Relaxed structures from a DFT study of Zn on Mo's site in free-standing monolayer 2H-MoS2

They can include metastable forms and reference structures, such as a clean host or a free molecule. Learned potentials proposed many of the starting structures, and made any amorphous part.

A slab (Mo35S72Zn, charge +1, net moment 3 μB), relaxed in HSE06:
108
Lattice="18.902 0 0 -9.451 16.3696 0 0 0 19" pbc="T T F"
S 6.318 1.825 7.949
S 9.464 1.819 7.948
S 12.619 1.816 7.949
S 0.034 1.969 7.934
S 7.89 4.545 7.948
S 11.039 4.539 7.95
S 14.187 4.532 7.949
S -1.573 4.607 7.943
S 1.601 4.617 7.939
S 4.744 4.56 7.947
S -3.154 7.286 7.949
S 0 7.305 7.945
S 3.157 7.295 7.945
S 6.308 7.271 7.948
S 9.46 7.263 7.949
S 12.607 7.263 7.948
S -4.727 10 7.948
S -1.582 10.012 7.947
S 1.566 10.009 7.947
S 4.712 9.988 7.945
S 7.873 9.98 7.948
S 11.029 9.985 7.949
S -6.287 12.718 7.935
S -0.01 12.733 7.947
S 3.125 12.716 7.946
S 6.252 12.673 7.939
S 4.674 15.428 7.944
S 7.762 15.355 7.935
S -4.707 15.455 7.935
S -1.573 15.463 7.948
S 1.564 15.457 7.949
S 3.168 1.84 7.957
S 15.804 1.788 7.974
S -3.152 12.732 7.95
S 9.441 12.705 7.958
S -7.873 15.459 8
Mo 3.221 0.009 9.498
Mo 6.308 0.002 9.498
Mo 9.45 0.002 9.498
Zn 18.772 0.078 9.502
Mo 4.749 2.744 9.498
Mo 7.892 2.728 9.498
Mo 11.041 2.721 9.499
Mo 14.199 2.715 9.499
Mo -1.531 2.821 9.5
Mo 1.622 2.83 9.499
Mo 9.464 5.449 9.498
Mo 12.614 5.446 9.498
Mo -3.153 5.469 9.499
Mo 0.008 5.499 9.499
Mo 3.172 5.489 9.498
Mo 6.315 5.458 9.498
Mo -1.578 8.199 9.498
Mo 1.576 8.198 9.498
Mo 4.728 8.183 9.498
Mo 7.882 8.17 9.498
Mo 11.034 8.17 9.498
Mo 14.173 8.184 9.498
Mo -3.155 10.914 9.498
Mo -0.009 10.918 9.498
Mo 3.138 10.905 9.498
Mo 6.282 10.877 9.499
Mo 9.448 10.884 9.498
Mo 12.602 10.905 9.498
Mo 7.811 13.548 9.499
Mo -4.728 13.642 9.498
Mo -1.579 13.645 9.498
Mo 1.561 13.636 9.499
Mo 4.692 13.612 9.499
Mo 11.053 13.575 9.498
Mo 6.242 16.284 9.5
Mo 3.138 16.365 9.499
S 3.168 1.84 11.039
S 6.318 1.825 11.046
S 9.463 1.819 11.049
S 12.618 1.816 11.049
S 15.803 1.789 11.026
S 7.89 4.545 11.047
S 11.038 4.54 11.047
S 14.187 4.533 11.049
S 4.744 4.56 11.048
S -3.154 7.287 11.048
S 6.308 7.27 11.048
S 9.46 7.263 11.047
S 12.607 7.264 11.049
S -4.727 10 11.048
S -1.582 10.012 11.049
S 1.565 10.009 11.05
S 7.873 9.979 11.049
S 11.03 9.985 11.047
S -3.152 12.732 11.045
S -0.011 12.733 11.05
S 9.442 12.705 11.039
S -7.873 15.459 10.996
S -1.574 15.463 11.048
S 1.563 15.457 11.048
S 0.035 1.972 11.066
S -1.573 4.608 11.055
S 1.601 4.618 11.058
S 0 7.305 11.051
S 3.157 7.294 11.051
S 4.711 9.987 11.051
S -6.287 12.718 11.061
S 3.124 12.716 11.052
S 6.252 12.673 11.059
S 4.673 15.427 11.055
S 7.761 15.354 11.065
S -4.707 15.455 11.061

A slab (Mo35S72Zn, net moment 2 μB), relaxed in HSE06:
108
Lattice="18.902 0 0 -9.451 16.3696 0 0 0 19" pbc="T T F"
S 0.016 1.969 7.936
S -1.576 4.608 7.95
S 1.596 4.615 7.944
S 0 7.305 7.949
S 3.155 7.294 7.949
S 4.711 9.989 7.949
S -6.279 12.709 7.95
S 3.124 12.716 7.949
S 6.251 12.678 7.943
S -7.808 15.42 7.931
S 4.671 15.43 7.949
S 7.752 15.37 7.934
S -4.695 15.452 7.95
S 3.15 1.819 7.966
S 6.308 1.823 7.954
S 9.459 1.819 7.954
S 12.616 1.818 7.954
S 15.803 1.789 7.978
S 7.884 4.546 7.954
S 11.034 4.542 7.954
S 14.185 4.534 7.954
S 4.735 4.554 7.953
S -3.153 7.288 7.953
S 6.305 7.272 7.953
S 9.456 7.268 7.953
S 12.605 7.268 7.953
S -4.722 9.999 7.952
S -1.578 10.01 7.95
S 1.567 10.008 7.95
S 7.874 9.991 7.952
S 11.026 9.995 7.953
S -3.143 12.727 7.952
S -0.007 12.73 7.951
S 9.451 12.732 7.965
S -1.569 15.459 7.952
S 1.563 15.456 7.953
Mo 6.316 0 9.502
Mo 9.45 0 9.502
Zn 18.881 0.012 9.496
Mo 4.735 2.736 9.501
Mo 7.885 2.728 9.502
Mo 11.037 2.724 9.502
Mo 14.196 2.717 9.503
Mo -1.531 2.819 9.504
Mo 1.603 2.826 9.502
Mo 12.611 5.449 9.502
Mo -3.155 5.473 9.502
Mo 0.006 5.502 9.502
Mo 3.167 5.489 9.502
Mo 6.309 5.457 9.502
Mo 9.459 5.452 9.502
Mo -4.727 8.185 9.502
Mo -1.576 8.199 9.502
Mo 1.576 8.199 9.502
Mo 4.726 8.184 9.502
Mo 7.88 8.177 9.501
Mo 11.031 8.176 9.501
Mo -6.293 10.9 9.501
Mo -3.149 10.912 9.502
Mo -0.006 10.916 9.502
Mo 3.138 10.905 9.502
Mo 6.281 10.882 9.501
Mo 9.449 10.9 9.501
Mo -7.836 13.606 9.499
Mo -4.711 13.633 9.502
Mo -1.573 13.64 9.502
Mo 1.562 13.634 9.502
Mo 4.689 13.612 9.502
Mo 7.805 13.569 9.5
Mo 6.245 16.285 9.502
Mo -6.251 16.352 9.5
Mo 3.133 16.365 9.502
S 3.151 1.818 11.036
S 6.308 1.823 11.05
S 15.802 1.789 11.028
S 7.884 4.546 11.05
S 11.034 4.542 11.049
S 6.306 7.272 11.049
S 9.456 7.268 11.049
S 7.875 9.991 11.05
S 11.026 9.995 11.049
S 9.451 12.732 11.036
S 9.458 1.819 11.05
S 12.616 1.817 11.051
S 0.016 1.971 11.069
S 14.184 4.535 11.051
S -1.577 4.61 11.055
S 1.597 4.615 11.06
S 4.735 4.554 11.05
S -3.153 7.288 11.051
S 0.001 7.305 11.055
S 3.155 7.294 11.054
S 12.604 7.268 11.05
S -4.723 9.999 11.052
S -1.578 10.01 11.053
S 1.567 10.008 11.053
S 4.712 9.99 11.054
S -6.28 12.71 11.052
S -3.143 12.727 11.052
S -0.007 12.73 11.053
S 3.124 12.716 11.055
S 6.253 12.679 11.059
S -7.811 15.422 11.067
S 4.671 15.429 11.055
S 7.755 15.37 11.066
S -4.696 15.452 11.052
S -1.57 15.459 11.052
S 1.562 15.456 11.051

A slab (Mo35S72Zn, net moment 4 μB), relaxed in HSE06:
108
Lattice="18.902 0 0 -9.451 16.3696 0 0 0 19" pbc="T T F"
S 0.023 1.94 7.933
S -1.579 4.595 7.944
S 1.589 4.606 7.942
S -3.152 7.287 7.95
S 0 7.299 7.949
S 3.154 7.29 7.949
S -1.575 10.007 7.949
S 1.569 10.007 7.949
S 4.714 9.993 7.949
S -6.267 12.707 7.932
S -0.004 12.729 7.949
S 3.129 12.72 7.949
S 6.256 12.69 7.942
S -4.688 15.442 7.932
S 4.682 15.438 7.944
S 7.783 15.379 7.933
S 1.564 15.455 7.95
S 3.151 1.829 7.966
S 6.311 1.82 7.953
S 9.457 1.819 7.951
S 12.604 1.816 7.952
S 15.77 1.807 7.969
S 7.883 4.546 7.952
S 11.031 4.544 7.952
S 14.18 4.545 7.952
S 4.735 4.554 7.951
S 6.304 7.273 7.951
S 9.455 7.269 7.952
S 12.604 7.27 7.951
S -4.72 9.996 7.95
S 7.875 9.991 7.951
S 11.03 9.993 7.953
S -3.139 12.725 7.952
S 9.442 12.725 7.966
S -7.845 15.442 8.01
S -1.567 15.458 7.95
Mo 9.451 -0.001 9.5
Zn 18.785 0.068 9.498
Mo 4.74 2.737 9.5
Mo 7.884 2.727 9.5
Mo 11.03 2.726 9.5
Mo 14.18 2.725 9.5
Mo -1.575 2.805 9.5
Mo 1.598 2.821 9.5
Mo -3.154 5.476 9.5
Mo 0.003 5.491 9.5
Mo 3.162 5.482 9.5
Mo 6.308 5.458 9.5
Mo 9.457 5.453 9.5
Mo 12.605 5.453 9.5
Mo -4.725 8.184 9.5
Mo -1.577 8.196 9.5
Mo 1.575 8.197 9.5
Mo 4.726 8.184 9.5
Mo 7.878 8.177 9.5
Mo 11.031 8.177 9.5
Mo -6.29 10.901 9.5
Mo -3.147 10.909 9.5
Mo -0.003 10.914 9.5
Mo 3.14 10.906 9.5
Mo 6.284 10.889 9.5
Mo 9.45 10.895 9.5
Mo -7.816 13.566 9.5
Mo -4.711 13.632 9.5
Mo -1.57 13.64 9.5
Mo 1.564 13.636 9.5
Mo 4.697 13.621 9.5
Mo 7.806 13.574 9.5
Mo 6.233 16.33 9.5
Mo -6.206 16.354 9.5
Mo -3.135 16.365 9.5
Mo 3.131 16.362 9.5
S 3.151 1.829 11.033
S 6.311 1.82 11.047
S 9.457 1.819 11.049
S 12.605 1.816 11.048
S 15.771 1.807 11.03
S 7.883 4.546 11.048
S 11.031 4.544 11.048
S 14.18 4.545 11.048
S 4.735 4.554 11.049
S 6.304 7.273 11.049
S 9.455 7.269 11.048
S 12.604 7.27 11.049
S 7.875 9.991 11.049
S 11.03 9.993 11.048
S -3.139 12.725 11.049
S 9.442 12.725 11.034
S -7.846 15.442 10.989
S 0.023 1.939 11.065
S -1.579 4.595 11.056
S 1.589 4.605 11.058
S -3.152 7.287 11.051
S 0 7.299 11.051
S 3.154 7.29 11.051
S -4.72 9.996 11.05
S -1.575 10.007 11.051
S 1.569 10.007 11.051
S 4.714 9.993 11.051
S -6.267 12.708 11.068
S -0.004 12.729 11.051
S 3.129 12.72 11.051
S 6.256 12.69 11.058
S -4.688 15.442 11.068
S 4.682 15.439 11.056
S 7.783 15.379 11.066
S -1.567 15.458 11.05
S 1.564 15.455 11.051

A slab (Mo35S72Zn), relaxed in HSE06:
108
Lattice="18.902 0 0 -9.451 16.3696 0 0 0 19" pbc="T T F"
S 0.01 1.974 7.933
S -1.577 4.614 7.946
S 1.596 4.611 7.945
S 0.001 7.306 7.947
S 3.156 7.293 7.948
S -4.722 9.999 7.95
S -1.577 10.01 7.949
S 1.568 10.008 7.949
S 4.713 9.99 7.948
S -6.279 12.71 7.949
S -3.143 12.727 7.95
S -0.007 12.73 7.949
S 3.125 12.715 7.947
S 6.255 12.681 7.944
S -7.814 15.423 7.937
S 4.666 15.428 7.947
S 7.745 15.374 7.931
S -4.695 15.452 7.949
S 3.152 1.823 7.962
S 6.31 1.822 7.951
S 9.459 1.819 7.952
S 12.616 1.817 7.953
S 15.804 1.788 7.98
S 7.885 4.546 7.952
S 11.035 4.542 7.953
S 14.185 4.534 7.953
S 4.736 4.553 7.951
S -3.153 7.29 7.951
S 6.306 7.272 7.952
S 9.457 7.268 7.952
S 12.605 7.268 7.952
S 7.876 9.991 7.951
S 11.028 9.994 7.951
S 9.448 12.729 7.961
S -1.57 15.459 7.95
S 1.561 15.456 7.952
Mo 6.317 0 9.5
Mo 9.449 0 9.501
Zn 18.87 0.023 9.495
Mo 4.737 2.734 9.5
Mo 7.885 2.728 9.5
Mo 11.037 2.724 9.501
Mo 14.196 2.717 9.501
Mo -1.529 2.827 9.502
Mo 1.609 2.818 9.501
Mo 12.611 5.449 9.501
Mo -3.156 5.476 9.501
Mo 0.006 5.503 9.501
Mo 3.168 5.487 9.5
Mo 6.31 5.456 9.5
Mo 9.459 5.452 9.5
Mo -4.726 8.186 9.5
Mo -1.576 8.2 9.501
Mo 1.577 8.199 9.5
Mo 4.727 8.184 9.5
Mo 7.88 8.177 9.5
Mo 11.031 8.176 9.5
Mo -6.293 10.899 9.5
Mo -3.148 10.912 9.5
Mo -0.005 10.916 9.501
Mo 3.139 10.905 9.5
Mo 6.283 10.883 9.5
Mo 9.452 10.9 9.499
Mo -7.839 13.61 9.498
Mo -4.71 13.632 9.5
Mo -1.574 13.64 9.5
Mo 1.562 13.634 9.501
Mo 4.688 13.613 9.501
Mo 7.814 13.567 9.499
Mo 6.239 16.279 9.501
Mo -6.255 16.353 9.498
Mo 3.131 16.365 9.501
S 3.152 1.822 11.037
S 6.31 1.822 11.049
S 9.458 1.819 11.049
S 12.616 1.817 11.05
S 15.804 1.788 11.024
S 7.885 4.546 11.048
S 11.035 4.542 11.048
S 14.185 4.535 11.049
S 4.736 4.553 11.048
S -3.153 7.29 11.05
S 6.306 7.272 11.048
S 9.457 7.268 11.048
S 12.605 7.268 11.049
S 7.876 9.991 11.048
S 11.028 9.994 11.049
S 9.449 12.729 11.037
S -4.697 15.453 11.049
S 0.01 1.975 11.069
S -1.577 4.615 11.056
S 1.597 4.611 11.056
S 0.002 7.306 11.054
S 3.156 7.293 11.053
S -4.722 10 11.05
S -1.577 10.011 11.052
S 1.568 10.008 11.052
S 4.713 9.99 11.052
S -6.28 12.711 11.05
S -3.143 12.728 11.051
S -0.007 12.73 11.052
S 3.125 12.715 11.054
S 6.257 12.682 11.056
S -7.816 15.425 11.057
S 4.667 15.428 11.056
S 7.749 15.374 11.067
S -1.57 15.459 11.051
S 1.561 15.455 11.05

A slab (Mo35S72Zn, charge -1, net moment 3 μB), relaxed in r2SCAN+rVV10:
108
Lattice="19.0338 0 0 -9.5169 16.4837 0 0 0 19" pbc="T T F"
S 6.342 1.83 7.946
S 9.515 1.83 7.946
S 12.688 1.829 7.948
S -0.003 1.925 7.938
S -1.595 4.625 7.94
S 1.591 4.625 7.94
S 4.756 4.577 7.946
S 7.929 4.577 7.946
S 11.102 4.577 7.947
S 14.274 4.576 7.948
S -3.176 7.337 7.943
S -0.002 7.346 7.943
S 3.172 7.337 7.943
S 6.343 7.324 7.946
S 9.515 7.325 7.946
S 12.686 7.324 7.946
S -4.75 10.064 7.942
S -1.583 10.074 7.941
S 1.581 10.074 7.942
S 4.746 10.065 7.943
S 7.929 10.073 7.947
S 11.101 10.073 7.946
S -6.307 12.788 7.937
S -3.154 12.808 7.941
S -0.001 12.814 7.942
S 3.152 12.808 7.944
S 6.304 12.79 7.94
S -7.843 15.514 7.928
S -4.714 15.548 7.936
S 4.712 15.548 7.941
S 7.842 15.519 7.936
S -1.576 15.561 7.943
S 1.573 15.561 7.944
S 3.151 1.82 7.962
S 15.879 1.819 7.966
S 9.514 12.841 7.962
Mo 4.755 2.745 9.501
Mo 7.929 2.745 9.501
Mo 11.101 2.745 9.502
Mo 14.275 2.745 9.503
Mo -1.589 2.823 9.505
Mo 1.585 2.822 9.504
Mo -3.18 5.516 9.502
Mo -0.002 5.527 9.502
Mo 3.176 5.516 9.501
Mo 6.342 5.493 9.501
Mo 9.515 5.493 9.501
Mo 12.688 5.494 9.502
Mo -4.759 8.242 9.501
Mo 4.755 8.242 9.501
Mo 7.928 8.241 9.501
Mo 11.102 8.241 9.501
Mo -1.588 8.252 9.501
Mo 1.584 8.252 9.501
Mo -6.329 10.972 9.5
Mo -3.164 10.982 9.5
Mo -0.002 10.988 9.501
Mo 3.161 10.982 9.502
Mo 6.326 10.971 9.502
Mo 9.515 10.99 9.501
Mo -7.865 13.696 9.499
Mo -4.73 13.718 9.5
Mo -1.578 13.729 9.501
Mo 1.574 13.729 9.502
Mo 4.727 13.718 9.503
Mo 7.864 13.697 9.503
Mo -6.279 16.445 9.5
Mo 6.275 16.444 9.505
Zn -9.514 16.48 9.492
Mo -3.151 16.475 9.501
Mo -0.002 16.48 9.501
Mo 3.147 16.476 9.503
S 3.152 1.819 11.041
S 15.878 1.819 11.043
S 9.516 12.841 11.041
S 6.342 1.829 11.056
S 9.514 1.831 11.057
S 12.687 1.83 11.058
S -0.003 1.929 11.072
S -1.595 4.628 11.067
S 1.592 4.626 11.065
S 4.756 4.577 11.056
S 7.929 4.577 11.055
S 11.101 4.577 11.056
S 14.274 4.578 11.057
S -3.176 7.338 11.06
S -0.002 7.347 11.061
S 3.172 7.337 11.06
S 6.344 7.324 11.056
S 9.515 7.325 11.056
S 12.687 7.325 11.056
S -4.75 10.065 11.059
S -1.584 10.074 11.06
S 1.58 10.074 11.061
S 4.746 10.064 11.06
S 7.929 10.072 11.056
S 11.102 10.073 11.056
S -6.308 12.79 11.063
S -3.155 12.808 11.059
S -0.002 12.814 11.061
S 3.151 12.808 11.062
S 6.305 12.789 11.065
S -7.848 15.519 11.065
S -4.715 15.548 11.063
S 4.71 15.548 11.067
S 7.848 15.521 11.068
S -1.576 15.561 11.059
S 1.572 15.561 11.061

A slab (Mo35S72Zn, charge -1, net moment 1 μB), relaxed in r2SCAN+rVV10:
108
Lattice="19.0338 0 0 -9.5169 16.4837 0 0 0 19" pbc="T T F"
S 6.345 1.832 7.942
S 9.518 1.833 7.944
S 12.69 1.832 7.945
S -0.001 1.946 7.929
S -1.594 4.631 7.938
S 1.593 4.631 7.936
S 4.758 4.579 7.942
S 7.931 4.58 7.943
S 11.104 4.579 7.945
S 14.276 4.578 7.945
S -3.175 7.341 7.941
S 3.174 7.342 7.939
S 6.345 7.327 7.942
S 9.517 7.327 7.944
S 12.689 7.326 7.944
S 0 7.352 7.939
S -4.749 10.068 7.94
S -1.582 10.078 7.939
S 1.583 10.078 7.94
S 4.749 10.069 7.94
S 7.93 10.074 7.943
S 11.103 10.074 7.943
S -6.31 12.794 7.938
S -3.153 12.811 7.938
S 0 12.818 7.94
S 3.153 12.811 7.94
S 6.309 12.794 7.94
S -7.842 15.522 7.933
S -4.71 15.55 7.933
S 4.71 15.55 7.937
S 7.841 15.523 7.935
S -1.573 15.564 7.94
S 1.575 15.564 7.941
S 3.151 1.823 7.959
S 15.882 1.823 7.962
S 9.516 12.838 7.955
Zn -0.001 0.02 9.497
Mo 9.517 -0.001 9.499
Mo 4.757 2.746 9.497
Mo 7.931 2.748 9.498
Mo 11.103 2.748 9.5
Mo 14.276 2.746 9.5
Mo -1.587 2.828 9.5
Mo 1.587 2.828 9.498
Mo -3.179 5.52 9.499
Mo 0 5.534 9.498
Mo 3.179 5.52 9.497
Mo 6.344 5.496 9.497
Mo 9.517 5.495 9.498
Mo 12.69 5.496 9.5
Mo -4.757 8.245 9.499
Mo 4.757 8.245 9.498
Mo 7.93 8.243 9.498
Mo 11.103 8.243 9.499
Mo -1.586 8.256 9.499
Mo 1.586 8.256 9.498
Mo -6.329 10.974 9.498
Mo -3.163 10.986 9.498
Mo 0 10.991 9.499
Mo 3.163 10.986 9.499
Mo 6.33 10.974 9.499
Mo 9.517 10.991 9.498
Mo -7.875 13.7 9.497
Mo -4.727 13.721 9.497
Mo -1.577 13.732 9.499
Mo 1.577 13.732 9.5
Mo 4.727 13.721 9.5
Mo 7.875 13.7 9.499
Mo -6.278 16.442 9.497
Mo 6.278 16.442 9.5
Mo -3.149 16.479 9.497
Mo 3.148 16.479 9.501
S 3.152 1.823 11.035
S 15.883 1.823 11.038
S 9.517 12.839 11.041
S 6.344 1.832 11.053
S 9.516 1.833 11.054
S 12.689 1.832 11.056
S 0.001 1.95 11.071
S -1.593 4.632 11.061
S 1.594 4.632 11.059
S 4.758 4.579 11.052
S 7.93 4.58 11.052
S 11.103 4.58 11.054
S 14.276 4.579 11.055
S -3.174 7.342 11.058
S 3.175 7.341 11.056
S 6.345 7.326 11.053
S 9.517 7.327 11.053
S 12.688 7.327 11.054
S 0 7.352 11.058
S -4.749 10.069 11.057
S -1.583 10.078 11.058
S 1.582 10.077 11.058
S 4.749 10.068 11.058
S 7.931 10.074 11.054
S 11.103 10.074 11.054
S -6.31 12.795 11.058
S -3.154 12.811 11.058
S -0.001 12.817 11.059
S 3.153 12.81 11.06
S 6.31 12.794 11.059
S -7.842 15.524 11.06
S 4.711 15.55 11.064
S 7.845 15.525 11.061
S -4.71 15.55 11.061
S -1.575 15.564 11.057
S 1.573 15.564 11.059

A slab (Mo35S72Zn, charge -1, net moment 3 μB), relaxed in HSE06:
108
Lattice="18.902 0 0 -9.451 16.3696 0 0 0 19" pbc="T T F"
S 0.001 1.933 7.939
S -1.582 4.599 7.946
S 1.583 4.6 7.946
S -6.258 12.699 7.945
S 6.258 12.698 7.946
S -7.775 15.403 7.936
S -4.675 15.44 7.945
S 4.675 15.44 7.946
S 7.774 15.401 7.935
S 3.135 1.81 7.973
S 6.302 1.819 7.955
S 9.452 1.82 7.955
S 12.601 1.818 7.955
S 15.77 1.809 7.974
S 4.726 4.548 7.955
S 7.877 4.547 7.955
S 11.027 4.547 7.956
S 14.177 4.548 7.955
S -3.152 7.289 7.952
S 0 7.299 7.951
S 3.152 7.289 7.951
S 6.302 7.275 7.955
S 9.452 7.275 7.955
S 12.601 7.275 7.955
S -4.714 9.996 7.951
S -1.571 10.006 7.95
S 1.571 10.006 7.95
S 4.714 9.995 7.951
S 7.875 10.003 7.955
S 11.027 10.003 7.955
S -3.13 12.72 7.951
S 0 12.727 7.95
S 3.13 12.72 7.951
S 9.45 12.751 7.972
S -1.562 15.455 7.951
S 1.562 15.454 7.952
Zn 18.896 -0.001 9.492
Mo 4.727 2.729 9.502
Mo 7.877 2.728 9.502
Mo 11.026 2.728 9.502
Mo 14.176 2.728 9.502
Mo -1.577 2.813 9.503
Mo 1.58 2.813 9.502
Mo -3.156 5.481 9.502
Mo 0.001 5.494 9.502
Mo 3.157 5.481 9.502
Mo 6.302 5.457 9.502
Mo 9.452 5.457 9.502
Mo 12.602 5.457 9.502
Mo -4.723 8.186 9.502
Mo -1.575 8.197 9.502
Mo 1.575 8.197 9.502
Mo 4.724 8.186 9.502
Mo 7.876 8.184 9.502
Mo 11.027 8.184 9.502
Mo -6.283 10.896 9.502
Mo -3.14 10.907 9.502
Mo 0 10.913 9.502
Mo 3.14 10.907 9.502
Mo 6.283 10.895 9.502
Mo 9.451 10.912 9.501
Mo -7.805 13.596 9.5
Mo -4.694 13.623 9.502
Mo -1.565 13.635 9.502
Mo 1.564 13.635 9.502
Mo 4.693 13.622 9.502
Mo 7.804 13.596 9.501
Mo -6.225 16.331 9.501
Mo 6.226 16.329 9.501
Mo -3.126 16.363 9.502
Mo 0 16.367 9.502
Mo 3.126 16.363 9.502
S 3.135 1.809 11.031
S 6.302 1.819 11.049
S 9.451 1.82 11.049
S 12.601 1.818 11.049
S 15.77 1.808 11.031
S 4.726 4.548 11.049
S 7.877 4.547 11.048
S 11.027 4.547 11.049
S 14.177 4.548 11.049
S 6.302 7.275 11.049
S 9.451 7.275 11.048
S 12.601 7.275 11.049
S 7.876 10.003 11.049
S 11.027 10.004 11.048
S 9.451 12.752 11.03
S 0.001 1.932 11.065
S -1.582 4.6 11.059
S 1.583 4.6 11.058
S -3.152 7.289 11.053
S 0 7.299 11.053
S 3.152 7.289 11.052
S -4.714 9.996 11.052
S -1.571 10.006 11.054
S 1.571 10.006 11.054
S 4.715 9.995 11.053
S -6.26 12.7 11.057
S -3.13 12.72 11.053
S 0 12.727 11.054
S 3.13 12.72 11.053
S 6.259 12.699 11.058
S -7.781 15.406 11.06
S -4.677 15.44 11.058
S 4.676 15.44 11.058
S 7.777 15.403 11.063
S -1.563 15.455 11.053
S 1.563 15.454 11.053

A slab (Mo35S72Zn, charge -1, net moment 1 μB), relaxed in HSE06:
108
Lattice="18.902 0 0 -9.451 16.3696 0 0 0 19" pbc="T T F"
S 0 1.947 7.933
S -1.583 4.602 7.944
S 1.583 4.602 7.944
S -3.153 7.29 7.948
S 0 7.301 7.946
S 3.153 7.29 7.947
S -4.715 9.996 7.947
S -1.571 10.006 7.946
S 1.571 10.006 7.946
S 4.715 9.996 7.947
S -6.261 12.7 7.945
S -3.13 12.719 7.946
S 0 12.727 7.946
S 3.129 12.719 7.946
S 6.261 12.7 7.945
S -7.772 15.404 7.938
S -4.672 15.439 7.942
S 4.672 15.439 7.942
S 7.773 15.405 7.938
S -1.562 15.454 7.947
S 1.562 15.454 7.947
S 3.131 1.81 7.97
S 6.302 1.818 7.951
S 9.451 1.819 7.951
S 12.6 1.818 7.951
S 15.771 1.81 7.971
S 4.726 4.547 7.951
S 7.876 4.547 7.951
S 11.026 4.547 7.951
S 14.176 4.547 7.952
S 6.302 7.275 7.951
S 9.451 7.274 7.951
S 12.601 7.275 7.951
S 7.875 10.002 7.951
S 11.027 10.002 7.951
S 9.451 12.747 7.965
Zn 0.002 0.015 9.497
Mo 4.727 2.727 9.498
Mo 7.877 2.728 9.498
Mo 11.026 2.728 9.498
Mo 14.175 2.727 9.498
Mo -1.579 2.815 9.499
Mo 1.579 2.815 9.499
Mo -3.158 5.482 9.498
Mo 0 5.497 9.498
Mo 3.158 5.482 9.498
Mo 6.301 5.457 9.498
Mo 9.451 5.456 9.498
Mo 12.601 5.457 9.498
Mo -4.724 8.187 9.498
Mo -1.575 8.198 9.498
Mo 1.575 8.198 9.498
Mo 4.724 8.187 9.498
Mo 7.876 8.183 9.498
Mo 11.027 8.184 9.498
Mo -6.284 10.895 9.498
Mo -3.14 10.907 9.498
Mo 0 10.913 9.498
Mo 3.14 10.907 9.498
Mo 6.284 10.895 9.498
Mo 9.451 10.911 9.498
Mo -7.813 13.597 9.497
Mo -4.691 13.622 9.498
Mo -1.565 13.634 9.498
Mo 1.565 13.634 9.498
Mo 4.691 13.622 9.498
Mo 7.813 13.598 9.498
Mo -6.225 16.326 9.498
Mo 6.225 16.325 9.498
Mo -3.124 16.363 9.498
Mo 0 16.367 9.498
Mo 3.124 16.363 9.498
S 3.132 1.81 11.027
S 6.302 1.818 11.045
S 9.451 1.819 11.045
S 12.6 1.818 11.046
S 15.771 1.809 11.026
S 4.726 4.547 11.045
S 7.876 4.547 11.045
S 11.026 4.547 11.045
S 14.176 4.547 11.045
S -3.153 7.29 11.049
S 3.153 7.29 11.049
S 6.302 7.275 11.045
S 9.451 7.274 11.045
S 12.601 7.275 11.045
S -4.715 9.996 11.049
S -1.571 10.006 11.05
S 1.571 10.006 11.05
S 4.715 9.996 11.049
S 7.875 10.002 11.045
S 11.027 10.002 11.045
S 0 12.727 11.05
S 9.451 12.748 11.03
S -1.562 15.454 11.049
S 1.562 15.454 11.049
S 0 1.95 11.067
S -1.583 4.603 11.053
S 1.584 4.603 11.053
S 0 7.301 11.05
S -6.261 12.701 11.051
S -3.13 12.719 11.05
S 3.13 12.719 11.05
S 6.261 12.7 11.051
S -7.775 15.406 11.056
S -4.672 15.439 11.055
S 4.673 15.439 11.055
S 7.774 15.406 11.057
